Relaxed structures: Pm-3m ZrIr3(100) on Pm-3m Ni3Ge(100)

4 cells of ZrIr3(100) on 5 of Ni3Ge(100), with [001] along [012]; the film is strained by −0.1% and −0.1% in the plane and +0.2% along its normal. The learned potential PET-MAD placed the film on the substrate, for up to three pairs of terminations. DFT then relaxed up to 6 Å on each side of the interface, with the rest of the substrate held and the rest of the film rigid, and the same atoms of each slab alone.

The interface (20 Ge, 36 Ir, 60 Ni and 12 Zr atoms), relaxed in r2SCAN+rVV10:
128
Lattice="3.5231 7.0462 0 -7.0462 3.5231 0 0 0 38.4" pbc="T T F"
Ge 0 0.001 7.129
Ni -1.762 1.761 7.119
Ge -3.523 3.524 7.129
Ge 0 3.524 7.129
Ni -5.285 5.284 7.119
Ni -1.762 5.284 7.119
Ni 1.761 5.284 7.119
Ge -3.523 7.047 7.129
Ge 0 7.047 7.129
Ni -1.762 8.807 7.119
Ni -3.524 1.762 8.836
Ni -0.001 1.763 8.836
Ni -5.285 3.525 8.837
Ni -1.762 3.525 8.837
Ni 1.761 3.525 8.837
Ni -3.524 5.286 8.836
Ni -0.001 5.286 8.836
Ni -1.762 7.048 8.837
Ni 1.761 7.048 8.837
Ni -3.524 8.809 8.836
Ge 0 0 10.615
Ni -1.764 1.762 10.595
Ge -3.523 3.523 10.615
Ge 0 3.523 10.615
Ni -5.287 5.285 10.595
Ni -1.764 5.285 10.595
Ni 1.76 5.285 10.595
Ge -3.523 7.046 10.615
Ge 0 7.046 10.615
Ni -1.764 8.808 10.595
Ni -3.523 1.762 12.351
Ni 0 1.762 12.351
Ni -5.285 3.523 12.351
Ni -1.762 3.523 12.351
Ni 1.762 3.523 12.351
Ni -3.523 5.285 12.351
Ni 0 5.285 12.351
Ni -1.762 7.046 12.351
Ni 1.762 7.046 12.351
Ni -3.523 8.808 12.351
Ge 0 0 14.112
Ni -1.762 1.762 14.112
Ge -3.523 3.523 14.112
Ge 0 3.523 14.112
Ni -5.285 5.285 14.112
Ni -1.762 5.285 14.112
Ni 1.762 5.285 14.112
Ge -3.523 7.046 14.112
Ge 0 7.046 14.112
Ni -1.762 8.808 14.112
Ni -1.758 7.051 15.849
Ni -3.511 1.768 15.867
Ni 0.002 1.768 15.855
Ni -5.282 3.523 15.875
Ni -1.765 3.532 15.892
Ni -3.527 5.281 15.894
Ni 0.008 5.281 15.87
Ni -5.271 7.046 15.878
Ni 1.765 7.043 15.867
Ni -3.522 8.809 15.882
Ni -1.733 1.74 17.61
Ge -7.015 3.545 17.631
Ge 0.015 3.514 17.626
Ni -5.327 5.285 17.645
Ni -1.739 5.344 17.619
Ni 1.755 5.284 17.617
Ge -3.505 7.041 17.644
Ge -0.02 7.054 17.643
Ni -1.728 8.785 17.609
Ge -3.525 3.525 17.651
Ni -1.735 3.531 19.267
Ni -3.514 5.285 19.328
Ni 1.774 7.029 19.324
Ni -3.491 8.801 19.291
Ni -3.492 1.77 19.37
Ni -5.281 3.499 19.394
Ni 0.012 5.267 19.383
Ni -5.263 7.061 19.378
Ni -0.042 1.788 19.5
Ni -1.769 7.085 19.509
Ir -5.143 5.215 21.15
Ir -1.89 5.205 21.153
Ir 0.195 6.942 21.164
Ir 3.361 6.985 21.167
Ir -1.51 8.953 21.429
Ir -2.195 2.443 21.471
Ir 0.267 3.707 21.456
Ir -4 7.774 21.506
Zr -4.039 3.653 23.323
Zr 1.241 5.412 23.343
Zr -0.462 1.656 23.394
Zr -2.234 6.936 23.389
Ir -1.376 4.3 23.51
Ir -4.968 6.249 23.505
Ir 0.306 8.021 23.498
Ir -3.127 9.577 23.506
Ir -2.278 2.646 25.396
Ir 0.376 3.517 25.402
Ir -5.794 4.378 25.382
Ir -3.176 5.285 25.375
Ir -0.514 6.144 25.388
Ir 2.111 7.05 25.38
Ir -4.04 7.934 25.404
Ir -1.387 8.803 25.392
Zr -0.518 1.756 27.346
Zr -4.041 3.517 27.346
Zr 1.243 5.279 27.346
Zr -2.28 7.04 27.346
Ir -1.397 4.397 27.388
Ir -4.92 6.159 27.388
Ir 0.365 7.92 27.388
Ir -3.158 9.682 27.388
Ir -2.274 2.636 29.365
Ir 0.367 3.513 29.363
Ir -5.798 4.397 29.365
Ir -3.156 5.275 29.363
Ir -0.513 6.159 29.365
Ir 2.129 7.037 29.363
Ir -4.036 7.92 29.365
Ir -1.394 8.798 29.363
Zr -0.515 1.755 31.308
Zr -4.038 3.517 31.308
Ir -1.393 4.394 31.26
Zr 1.247 5.278 31.308
Ir -4.916 6.156 31.26
Zr -2.276 7.04 31.308
Ir 0.369 7.917 31.26
Ir -3.154 9.679 31.26

The strained slab of Pm-3m ZrIr3(100) alone (36 Ir and 12 Zr atoms), relaxed in r2SCAN+rVV10:
48
Lattice="3.5231 7.0462 0 -7.0462 3.5231 0 0 0 24" pbc="T T F"
Ir -1.694 5.423 6.979
Ir 2.924 5.852 6.979
Ir 0.516 6.721 6.985
Ir -3.835 6.829 6.985
Ir -2.269 2.722 7.247
Ir 0.452 3.599 7.236
Ir -5.83 4.409 7.247
Ir -1.376 8.752 7.236
Zr -0.529 1.712 9.049
Zr -3.978 3.623 9.049
Zr 1.308 5.347 9.144
Zr -2.26 7.018 9.144
Ir -1.313 4.35 9.232
Ir -4.958 6.197 9.197
Ir 0.346 7.998 9.197
Ir -3.035 9.713 9.232
Ir -2.246 2.654 11.122
Ir 0.402 3.528 11.135
Ir -5.761 4.432 11.122
Ir -3.121 5.299 11.113
Ir -0.474 6.181 11.104
Ir 2.167 7.067 11.113
Ir -3.997 7.943 11.104
Ir -1.349 8.834 11.135
Zr -0.478 1.779 13.07
Zr -4.001 3.541 13.07
Ir -1.357 4.421 13.112
Zr 1.283 5.303 13.07
Ir -4.88 6.183 13.112
Zr -2.24 7.064 13.07
Ir 0.405 7.944 13.112
Ir -3.118 9.706 13.112
Ir -2.234 2.659 15.089
Ir 0.407 3.537 15.087
Ir -5.758 4.421 15.089
Ir -3.116 5.299 15.087
Ir -0.473 6.183 15.089
Ir 2.169 7.06 15.087
Ir -3.996 7.944 15.089
Ir -1.354 8.822 15.087
Zr -0.475 1.779 17.033
Zr -3.998 3.541 17.033
Ir -1.353 4.418 16.984
Zr 1.287 5.302 17.033
Ir -4.876 6.18 16.984
Zr -2.236 7.064 17.033
Ir 0.409 7.941 16.984
Ir -3.114 9.703 16.984

The interface (20 Ge, 36 Ir, 60 Ni and 12 Zr atoms), relaxed in r2SCAN+rVV10:
128
Lattice="3.5231 7.0462 0 -7.0462 3.5231 0 0 0 38.4" pbc="T T F"
Ge 0 0.001 7.13
Ni -1.762 1.761 7.121
Ge -3.523 3.524 7.13
Ge 0 3.524 7.13
Ni -5.285 5.284 7.121
Ni -1.762 5.284 7.121
Ni 1.761 5.284 7.121
Ge -3.523 7.047 7.13
Ge 0 7.047 7.13
Ni -1.762 8.807 7.121
Ni -3.524 1.762 8.838
Ni -0.001 1.763 8.838
Ni -5.285 3.525 8.839
Ni -1.762 3.525 8.839
Ni 1.761 3.525 8.839
Ni -3.524 5.286 8.838
Ni -0.001 5.286 8.838
Ni -1.762 7.048 8.839
Ni 1.761 7.048 8.839
Ni -3.524 8.809 8.838
Ge 0 0 10.617
Ni -1.764 1.762 10.596
Ge -3.523 3.523 10.617
Ge 0 3.523 10.617
Ni -5.287 5.285 10.596
Ni -1.764 5.285 10.596
Ni 1.76 5.285 10.596
Ge -3.523 7.046 10.617
Ge 0 7.046 10.617
Ni -1.764 8.808 10.596
Ni -3.523 1.762 12.353
Ni 0 1.762 12.353
Ni -5.285 3.523 12.353
Ni -1.762 3.523 12.353
Ni 1.762 3.523 12.353
Ni -3.523 5.285 12.353
Ni 0 5.285 12.353
Ni -1.762 7.046 12.353
Ni 1.762 7.046 12.353
Ni -3.523 8.808 12.353
Ge 0 0 14.114
Ni -1.762 1.762 14.114
Ge -3.523 3.523 14.114
Ge 0 3.523 14.114
Ni -5.285 5.285 14.114
Ni -1.762 5.285 14.114
Ni 1.762 5.285 14.114
Ge -3.523 7.046 14.114
Ge 0 7.046 14.114
Ni -1.762 8.808 14.114
Ni -5.283 3.542 15.845
Ni -1.762 3.504 15.841
Ni -3.505 5.283 15.844
Ni -0.019 8.809 15.842
Ni 0 1.759 15.944
Ni 1.752 3.525 15.871
Ni 0.002 5.293 15.874
Ni -1.761 7.044 15.944
Ni 1.769 7.045 15.872
Ni -3.525 8.798 15.869
Ni -1.885 1.796 17.601
Ge 0.014 3.587 17.622
Ni -1.792 5.156 17.603
Ni -5.163 5.259 17.602
Ge 0.07 7.032 17.623
Ge -3.592 7.064 17.62
Ni -1.733 8.925 17.6
Ge -3.54 10.494 17.622
Ni 1.764 5.283 17.674
Ge -3.523 3.524 17.763
Ni -0.002 1.753 19.042
Ni -1.76 7.04 19.041
Ni -0.055 5.313 19.441
Ni 1.789 7.105 19.448
Ni -1.702 3.43 19.494
Ni 1.721 3.467 19.454
Ni -5.34 3.603 19.47
Ni -3.443 5.347 19.481
Ni -3.462 8.766 19.463
Ni -0.092 8.755 19.481
Zr 0.024 1.805 21.532
Zr -3.513 3.559 21.543
Zr -1.737 7.088 21.532
Ir -0.872 4.452 21.583
Zr 1.772 5.322 21.564
Ir -4.392 6.207 21.584
Ir 0.916 7.978 21.58
Ir -2.624 9.714 21.583
Ir -1.749 2.663 23.486
Ir 0.871 3.57 23.476
Ir -5.261 4.466 23.483
Ir -2.603 5.32 23.484
Ir 0.025 6.236 23.474
Ir 2.689 7.081 23.474
Ir -3.511 7.94 23.476
Ir -0.882 8.853 23.485
Zr 0.018 1.802 25.479
Zr -3.504 3.564 25.476
Ir -0.863 4.446 25.489
Zr 1.78 5.326 25.47
Ir -4.386 6.205 25.489
Zr -1.743 7.087 25.479
Ir 0.9 7.968 25.49
Ir -2.623 9.729 25.489
Ir -1.743 2.683 27.437
Ir 0.9 3.564 27.437
Ir -5.267 4.445 27.437
Ir -2.623 5.325 27.437
Ir 0.018 6.206 27.437
Ir 2.661 7.087 27.437
Ir -3.505 7.968 27.437
Ir -0.862 8.849 27.437
Zr 0.02 1.805 29.399
Zr -3.503 3.567 29.399
Ir -0.863 4.446 29.438
Zr 1.781 5.329 29.399
Ir -4.386 6.208 29.438
Zr -1.742 7.09 29.399
Ir 0.899 7.969 29.438
Ir -2.624 9.731 29.438
Ir -1.741 2.679 31.284
Ir 0.901 3.567 31.283
Ir -5.264 4.441 31.284
Ir -2.622 5.329 31.283
Ir 0.021 6.203 31.284
Ir 2.663 7.091 31.283
Ir -3.502 7.964 31.284
Ir -0.86 8.852 31.283

The strained slab of Pm-3m ZrIr3(100) alone (36 Ir and 12 Zr atoms), relaxed in r2SCAN+rVV10:
48
Lattice="3.5231 7.0462 0 -7.0462 3.5231 0 0 0 23.04" pbc="T T F"
Zr 0.015 1.799 6.696
Zr -3.508 3.56 6.696
Ir -0.864 4.438 6.727
Zr 1.776 5.322 6.696
Ir -4.387 6.199 6.727
Zr -1.747 7.083 6.696
Ir 0.898 7.961 6.727
Ir -2.626 9.722 6.727
Ir -1.746 2.678 8.597
Ir 0.897 3.559 8.597
Ir -5.269 4.439 8.597
Ir -2.626 5.32 8.597
Ir 0.015 6.201 8.597
Ir 2.658 7.082 8.597
Ir -3.508 7.962 8.597
Ir -0.865 8.843 8.597
Zr 0.016 1.797 10.598
Zr -3.507 3.559 10.598
Ir -0.865 4.439 10.591
Zr 1.777 5.321 10.598
Ir -4.388 6.201 10.591
Zr -1.746 7.082 10.598
Ir 0.897 7.963 10.591
Ir -2.627 9.724 10.591
Ir -1.746 2.678 12.548
Ir 0.897 3.559 12.548
Ir -5.269 4.439 12.548
Ir -2.626 5.32 12.548
Ir 0.015 6.201 12.548
Ir 2.659 7.082 12.548
Ir -3.508 7.963 12.548
Ir -0.865 8.843 12.548
Zr 0.017 1.8 14.51
Zr -3.506 3.562 14.51
Ir -0.865 4.441 14.549
Zr 1.779 5.323 14.51
Ir -4.388 6.202 14.549
Zr -1.744 7.085 14.51
Ir 0.896 7.964 14.549
Ir -2.627 9.726 14.549
Ir -1.743 2.674 16.395
Ir 0.899 3.562 16.394
Ir -5.266 4.436 16.395
Ir -2.624 5.324 16.394
Ir 0.018 6.197 16.395
Ir 2.66 7.085 16.394
Ir -3.505 7.959 16.395
Ir -0.863 8.847 16.394

The interface (20 Ge, 36 Ir, 60 Ni and 12 Zr atoms), relaxed in r2SCAN+rVV10:
128
Lattice="3.5231 7.0462 0 -7.0462 3.5231 0 0 0 38.4" pbc="T T F"
Ni -3.523 1.761 7.138
Ni 0 1.761 7.138
Ni -5.286 3.524 7.137
Ni -1.763 3.524 7.137
Ni 1.76 3.524 7.137
Ni -3.523 5.284 7.138
Ni 0 5.284 7.138
Ni -1.763 7.047 7.137
Ni 1.76 7.047 7.137
Ni -3.523 8.807 7.138
Ni -1.761 1.763 8.804
Ge -3.525 3.523 8.795
Ge -0.002 3.523 8.795
Ni -5.284 5.286 8.804
Ni -1.761 5.286 8.804
Ni 1.762 5.286 8.804
Ge -3.525 7.046 8.795
Ge -0.002 7.046 8.795
Ge 3.522 7.046 8.795
Ni -1.761 8.809 8.804
Ni -3.524 1.761 10.556
Ni -0.001 1.761 10.556
Ni -5.287 3.523 10.558
Ni -1.764 3.523 10.558
Ni 1.759 3.523 10.558
Ni -3.524 5.284 10.556
Ni -0.001 5.284 10.556
Ni -1.764 7.046 10.558
Ni 1.759 7.046 10.558
Ni -3.524 8.807 10.556
Ge 0 0 12.309
Ni -1.762 1.762 12.309
Ge -3.523 3.523 12.309
Ge 0 3.523 12.309
Ni -5.285 5.285 12.309
Ni -1.762 5.285 12.309
Ni 1.762 5.285 12.309
Ge -3.523 7.046 12.309
Ge 0 7.046 12.309
Ni -1.762 8.808 12.309
Ni -3.523 1.762 14.07
Ni 0 1.762 14.07
Ni -5.285 3.523 14.07
Ni -1.762 3.523 14.07
Ni 1.762 3.523 14.07
Ni -3.523 5.285 14.07
Ni 0 5.285 14.07
Ni -1.762 7.046 14.07
Ni 1.762 7.046 14.07
Ni -3.523 8.808 14.07
Ni -1.759 1.782 15.843
Ge -7.04 3.532 15.816
Ge -3.516 3.517 15.816
Ge -0.002 3.522 15.831
Ni -5.303 5.287 15.843
Ni -1.742 5.281 15.837
Ni 1.758 5.268 15.837
Ge -0.004 7.041 15.816
Ge -3.529 7.051 15.816
Ni -1.76 8.808 15.814
Ni -3.514 5.279 17.534
Ni 1.762 7.049 17.535
Ni -3.554 1.776 17.591
Ni -0.008 1.795 17.645
Ni -5.295 3.497 17.587
Ni -1.729 3.534 17.642
Ni 1.729 3.516 17.631
Ni 0.01 5.252 17.631
Ni -1.75 7.072 17.583
Ni -3.5 8.803 17.577
Ge -3.587 7.02 19.235
Ge -0.02 0.068 19.269
Ni -1.871 1.731 19.321
Ge -3.461 3.549 19.278
Ni -5.237 5.186 19.314
Ni 1.864 5.32 19.315
Ni -1.782 5.391 19.328
Ge 0.033 6.981 19.252
Ni -1.795 8.797 19.524
Ge -0.02 3.503 19.699
Ir -4.535 3.501 21.428
Ir -2.662 7.027 21.437
Ir -0.082 7.96 21.433
Ir -3.601 9.611 21.434
Ir -0.935 1.727 21.527
Ir -1.86 4.346 21.496
Ir 0.781 5.274 21.477
Ir -5.361 6.151 21.516
Zr -2.736 2.615 23.439
Ir -0.086 3.506 23.383
Zr -6.238 4.372 23.441
Ir -3.596 5.262 23.351
Zr -0.955 6.154 23.429
Ir 1.687 7.02 23.351
Zr -4.478 7.902 23.429
Ir -1.843 8.787 23.38
Ir -0.963 1.736 25.385
Ir -4.484 3.503 25.395
Ir -1.841 4.384 25.386
Ir 0.804 5.264 25.384
Ir -5.36 6.141 25.384
Ir -2.719 7.02 25.392
Ir -0.076 7.905 25.393
Ir -3.606 9.662 25.394
Zr -2.723 2.62 27.317
Zr -6.246 4.381 27.317
Zr -0.961 6.143 27.317
Zr -4.484 7.904 27.317
Ir -0.078 3.5 27.359
Ir -3.601 5.261 27.359
Ir 1.684 7.023 27.359
Ir -1.84 8.784 27.359
Ir -0.956 1.738 29.336
Ir -4.479 3.5 29.336
Ir -1.837 4.378 29.334
Ir 0.806 5.261 29.336
Ir -5.361 6.139 29.334
Ir -2.717 7.023 29.336
Ir -0.076 7.901 29.334
Ir -3.599 9.662 29.334
Ir -0.074 3.497 31.231
Ir -3.597 5.258 31.231
Ir 1.688 7.02 31.231
Ir -1.836 8.781 31.231
Zr -2.719 2.619 31.28
Zr -6.242 4.381 31.28
Zr -0.958 6.142 31.28
Zr -4.481 7.904 31.28
